Relaxed crystal structures

LuNbO4 (I41/amd), relaxed in r2SCAN:
{"group": "I4_1/amd", "origin": 2, "cell": {"a": 7.137, "c": 6.605}, "sites": [["Lu", "4a", 0, 0.75, 0.125], ["Nb", "4b", 0, 0.25, 0.375], ["O", "16h", 0, 0.4447, 0.1921]]}

LuTaO4 (I41/amd), relaxed in r2SCAN:
{"group": "I4_1/amd", "origin": 2, "cell": {"a": 7.142, "c": 6.617}, "sites": [["Lu", "4a", 0, 0.75, 0.125], ["Ta", "4b", 0, 0.25, 0.375], ["O", "16h", 0, 0.4458, 0.1936]]}

LuPaO4 (I41/amd), relaxed in PBEsol:
{"group": "I4_1/amd", "origin": 2, "cell": {"a": 5.285, "c": 10.599}, "sites": [["Lu", "4a", 0, 0.75, 0.125], ["Pa", "4b", 0, 0.25, 0.375], ["O", "16f", 0.256, 0, 0]]}

KLuO2 (R-3m), relaxed in r2SCAN:
{"group": "R-3m", "cell": {"a": 3.372, "c": 18.538}, "sites": [["K", "3a", 0, 0, 0], ["Lu", "3b", 0, 0, 0.5], ["O", "6c", 0, 0, 0.2281]]}

Lu(TeO3)F (P21/m), relaxed in r2SCAN:
{"group": "P2_1/m", "cell": {"a": 4.324, "b": 6.962, "c": 6.717, "beta": 92.43}, "sites": [["Lu", "2e", 0.0378, 0.25, 0.1179], ["Te", "2e", 0.7916, 0.25, 0.6452], ["O", "2e", 0.0775, 0.25, 0.4494], ["O", "4f", 0.0376, 0.5667, 0.1766], ["F", "2e", 0.5351, 0.25, 0.1186]]}
